Relaxed structures from a DFT study of the etch step (*Ge)2(*GeCl)GeCl + Cl2(g) → (*Ge)2GeCl2 + *GeCl2 (Cl2 breaking the Ge-Ge dimer bond) on Ge(100)-(2×1), with one Cl on each dimer atom

They can include metastable forms and reference structures, such as a clean host or a free molecule. Learned potentials proposed many of the starting structures, and made any amorphous part.

A slab (Cl8Ge56H16), relaxed in r2SCAN+rVV10 with the first 32 atoms held:
80
Lattice="11.3135 0 0 0 11.3135 0 0 0 27.5" pbc="T T F"
H 3.676 0.848 6.005
H 9.331 0.846 6
H 4.809 1.98 6.005
H 10.467 1.982 6
H 0.846 3.674 6
H 6.505 3.676 6.005
H 1.982 4.811 6
H 7.637 4.809 6.005
H 3.674 6.503 6
H 9.333 6.505 6.005
H 4.811 7.639 6
H 10.465 7.637 6.005
H 0.848 9.333 6.005
H 6.503 9.331 6
H 1.98 10.465 6.005
H 7.639 10.467 6
Ge 2.828 0 6.937
Ge 8.485 0 6.937
Ge 0 2.828 6.937
Ge 5.657 2.828 6.937
Ge 2.828 5.657 6.937
Ge 8.485 5.657 6.937
Ge 0 8.485 6.937
Ge 5.657 8.485 6.937
Ge 1.414 1.414 8.351
Ge 7.071 1.414 8.351
Ge 4.243 4.243 8.351
Ge 9.899 4.243 8.351
Ge 1.414 7.071 8.351
Ge 7.071 7.071 8.351
Ge 4.243 9.899 8.351
Ge 9.899 9.899 8.351
Ge 11.294 0.02 9.757
Ge 2.809 2.848 9.757
Ge 8.504 2.809 9.757
Ge 0.019 5.638 9.757
Ge 5.637 5.676 9.757
Ge 2.847 8.466 9.757
Ge 8.466 8.505 9.757
Ge 5.676 11.294 9.757
Ge 4.242 1.414 11.093
Ge 7.07 4.242 11.093
Ge 9.899 7.071 11.093
Ge 1.414 9.9 11.093
Ge 9.899 1.414 11.242
Ge 1.414 4.242 11.242
Ge 4.242 7.071 11.242
Ge 7.071 9.899 11.242
Ge 2.828 0 12.467
Ge 5.656 2.828 12.467
Ge 8.484 5.657 12.466
Ge 0 8.485 12.467
Ge 8.485 0 12.696
Ge 0 2.828 12.696
Ge 2.828 5.657 12.696
Ge 5.656 8.485 12.696
Ge 1.477 1.351 14.009
Ge 7.007 1.477 14.009
Ge 4.305 4.18 14.008
Ge 9.836 4.306 14.008
Ge 7.133 7.008 14.008
Ge 1.351 7.134 14.008
Ge 9.962 9.836 14.008
Ge 4.179 9.962 14.008
Ge 5.133 0.522 15.261
Ge 3.35 2.307 15.261
Ge 7.962 3.351 15.261
Ge 6.178 5.134 15.261
Ge 10.791 6.179 15.261
Ge 9.007 7.962 15.26
Ge 2.305 9.007 15.262
Ge 0.522 10.791 15.261
Cl 5.653 0.002 17.282
Cl 2.831 2.827 17.282
Cl 8.484 2.83 17.281
Cl 5.657 5.652 17.282
Cl 11.311 5.658 17.281
Cl 2.826 8.488 17.283
Cl 8.485 8.484 17.28
Cl 0 11.311 17.281

A slab (Cl10Ge56H16), relaxed in r2SCAN+rVV10 with the first 32 atoms held:
82
Lattice="11.3135 0 0 0 11.3135 0 0 0 27.5" pbc="T T F"
H 3.676 0.848 6.005
H 9.331 0.846 6
H 4.809 1.98 6.005
H 10.467 1.982 6
H 0.846 3.674 6
H 6.505 3.676 6.005
H 1.982 4.811 6
H 7.637 4.809 6.005
H 3.674 6.503 6
H 9.333 6.505 6.005
H 4.811 7.639 6
H 10.465 7.637 6.005
H 0.848 9.333 6.005
H 6.503 9.331 6
H 1.98 10.465 6.005
H 7.639 10.467 6
Ge 2.828 0 6.937
Ge 8.485 0 6.937
Ge 0 2.828 6.937
Ge 5.657 2.828 6.937
Ge 2.828 5.657 6.937
Ge 8.485 5.657 6.937
Ge 0 8.485 6.937
Ge 5.657 8.485 6.937
Ge 1.414 1.414 8.351
Ge 7.071 1.414 8.351
Ge 4.243 4.243 8.351
Ge 9.899 4.243 8.351
Ge 1.414 7.071 8.351
Ge 7.071 7.071 8.351
Ge 4.243 9.899 8.351
Ge 9.899 9.899 8.351
Ge 11.293 0.02 9.756
Ge 2.808 2.85 9.757
Ge 8.504 2.809 9.757
Ge 0.019 5.638 9.756
Ge 5.638 5.676 9.756
Ge 2.847 8.464 9.756
Ge 8.467 8.505 9.757
Ge 5.675 11.296 9.755
Ge 4.242 1.416 11.089
Ge 7.072 4.242 11.092
Ge 9.9 7.072 11.089
Ge 1.41 9.896 11.088
Ge 9.901 1.416 11.242
Ge 1.413 4.244 11.241
Ge 4.243 7.07 11.24
Ge 7.071 9.901 11.239
Ge 2.825 0 12.454
Ge 5.655 2.83 12.463
Ge 8.489 5.656 12.462
Ge 11.31 8.486 12.465
Ge 8.483 0.003 12.693
Ge -0.001 2.83 12.696
Ge 2.828 5.656 12.695
Ge 5.656 8.486 12.688
Ge 1.481 1.35 14.002
Ge 7.008 1.483 14.005
Ge 4.305 4.179 14.008
Ge 9.832 4.304 14.011
Ge 7.137 7.012 13.997
Ge 1.348 7.134 14.005
Ge 9.959 9.839 14.006
Ge 4.173 9.963 13.992
Ge 5.145 0.505 15.255
Ge 3.357 2.3 15.26
Ge 7.956 3.355 15.268
Ge 6.176 5.147 15.251
Ge 10.788 6.181 15.256
Ge 9.006 7.965 15.261
Ge 2.303 9.009 15.253
Ge 0.52 10.794 15.257
Cl 5.64 5.727 17.249
Cl 5.709 11.192 17.231
Cl 8.457 2.827 17.288
Cl 2.762 2.853 17.265
Cl 11.308 5.658 17.277
Cl 2.818 8.488 17.272
Cl 8.503 8.471 17.29
Cl 0.004 11.312 17.281
Cl 5.135 2.766 19.318
Cl 6.688 2.563 20.56

A slab (Cl10Ge56H16), relaxed in r2SCAN+rVV10 with the first 32 atoms held:
82
Lattice="11.3135 0 0 0 11.3135 0 0 0 27.5" pbc="T T F"
H 3.676 0.848 6.005
H 9.331 0.846 6
H 4.809 1.98 6.005
H 10.467 1.982 6
H 0.846 3.674 6
H 6.505 3.676 6.005
H 1.982 4.811 6
H 7.637 4.809 6.005
H 3.674 6.503 6
H 9.333 6.505 6.005
H 4.811 7.639 6
H 10.465 7.637 6.005
H 0.848 9.333 6.005
H 6.503 9.331 6
H 1.98 10.465 6.005
H 7.639 10.467 6
Ge 2.828 0 6.937
Ge 8.485 0 6.937
Ge 0 2.828 6.937
Ge 5.657 2.828 6.937
Ge 2.828 5.657 6.937
Ge 8.485 5.657 6.937
Ge 0 8.485 6.937
Ge 5.657 8.485 6.937
Ge 1.414 1.414 8.351
Ge 7.071 1.414 8.351
Ge 4.243 4.243 8.351
Ge 9.899 4.243 8.351
Ge 1.414 7.071 8.351
Ge 7.071 7.071 8.351
Ge 4.243 9.899 8.351
Ge 9.899 9.899 8.351
Ge 11.294 0.02 9.757
Ge 2.808 2.848 9.757
Ge 8.504 2.81 9.757
Ge 0.02 5.637 9.758
Ge 5.638 5.676 9.758
Ge 2.849 8.465 9.757
Ge 8.466 8.503 9.757
Ge 5.676 11.294 9.758
Ge 4.241 1.415 11.092
Ge 7.072 4.243 11.095
Ge 9.899 7.07 11.094
Ge 1.416 9.9 11.091
Ge 9.9 1.417 11.242
Ge 1.415 4.242 11.244
Ge 4.242 7.07 11.244
Ge 7.07 9.896 11.242
Ge 2.829 0 12.467
Ge 5.653 2.83 12.466
Ge 8.486 5.657 12.472
Ge 0.002 8.485 12.462
Ge 8.485 0 12.691
Ge 0.001 2.83 12.699
Ge 2.829 5.655 12.701
Ge 5.657 8.482 12.699
Ge 1.477 1.351 14.009
Ge 7.004 1.474 13.999
Ge 4.309 4.181 14.016
Ge 9.836 4.305 14.015
Ge 7.131 7.003 14.014
Ge 1.348 7.135 14.009
Ge 9.966 9.838 13.999
Ge 4.179 9.961 14.009
Ge 5.134 0.522 15.262
Ge 3.351 2.305 15.262
Ge 7.964 3.336 15.259
Ge 6.186 5.127 15.276
Ge 10.782 6.189 15.264
Ge 8.998 7.979 15.26
Ge 2.305 9.007 15.261
Ge 0.522 10.79 15.262
Cl 5.647 0.004 17.284
Cl 8.494 2.747 17.255
Cl 2.83 2.827 17.282
Cl 5.685 5.643 17.301
Cl 0.039 5.669 17.284
Cl 2.83 8.482 17.28
Cl 8.466 8.573 17.253
Cl 0.009 11.307 17.284
Cl 8.988 5.658 19.345
Cl 7.43 5.61 20.596

A slab (Cl10Ge56H16), relaxed in r2SCAN+rVV10 with the first 32 atoms held:
82
Lattice="11.3135 0 0 0 11.3135 0 0 0 27.5" pbc="T T F"
H 3.676 0.848 6.005
H 9.331 0.846 6
H 4.809 1.98 6.005
H 10.467 1.982 6
H 0.846 3.674 6
H 6.505 3.676 6.005
H 1.982 4.81 6
H 7.637 4.809 6.005
H 3.674 6.503 6
H 9.333 6.505 6.005
H 4.81 7.639 6
H 10.465 7.637 6.005
H 0.848 9.333 6.005
H 6.503 9.331 6
H 1.98 10.465 6.005
H 7.639 10.467 6
Ge 2.828 0 6.937
Ge 8.485 0 6.937
Ge 0 2.828 6.937
Ge 5.657 2.828 6.937
Ge 2.828 5.657 6.937
Ge 8.485 5.657 6.937
Ge 0 8.485 6.937
Ge 5.657 8.485 6.937
Ge 1.414 1.414 8.351
Ge 7.071 1.414 8.351
Ge 4.243 4.243 8.351
Ge 9.899 4.243 8.351
Ge 1.414 7.071 8.351
Ge 7.071 7.071 8.351
Ge 4.243 9.899 8.351
Ge 9.899 9.899 8.351
Ge 2.838 2.832 9.741
Ge 11.302 5.655 9.741
Ge 11.292 0.017 9.756
Ge 8.499 2.803 9.757
Ge 5.643 5.683 9.757
Ge 2.85 8.467 9.756
Ge 8.463 8.512 9.78
Ge 5.679 11.286 9.779
Ge 4.25 1.407 11.129
Ge 1.412 4.242 11.138
Ge 7.071 4.242 11.097
Ge 9.889 7.078 11.129
Ge 1.414 9.898 11.09
Ge 9.876 1.395 11.239
Ge 4.267 7.092 11.241
Ge 7.071 9.898 11.299
Ge 5.623 2.892 12.499
Ge 8.52 5.59 12.5
Ge 11.288 8.534 12.486
Ge 2.854 11.263 12.487
Ge 0.08 2.783 12.58
Ge 2.746 5.701 12.581
Ge 8.442 0.057 12.777
Ge 5.702 8.427 12.778
Ge 4.08 4.179 13.91
Ge 10.061 4.304 13.911
Ge 1.433 1.284 13.97
Ge 1.396 7.203 13.97
Ge 6.964 1.624 14.099
Ge 7.18 6.861 14.1
Ge 9.904 9.829 14.072
Ge 4.242 9.968 14.072
Ge 3.218 2.298 15.248
Ge 10.926 6.186 15.246
Ge 5.093 0.602 15.326
Ge 9.051 7.883 15.328
Ge 2.324 9.049 15.286
Ge 0.506 10.751 15.287
Ge 8.562 3.089 15.357
Ge 5.576 5.398 15.355
Cl 9.411 1.544 16.567
Cl 4.725 6.943 16.565
Cl 5.647 3.75 16.837
Cl 8.496 4.738 16.839
Cl 2.427 2.754 17.193
Cl 0.409 5.725 17.188
Cl 5.574 0.081 17.356
Cl 8.57 8.41 17.356
Cl 2.534 8.757 17.413
Cl 0.294 11.037 17.414
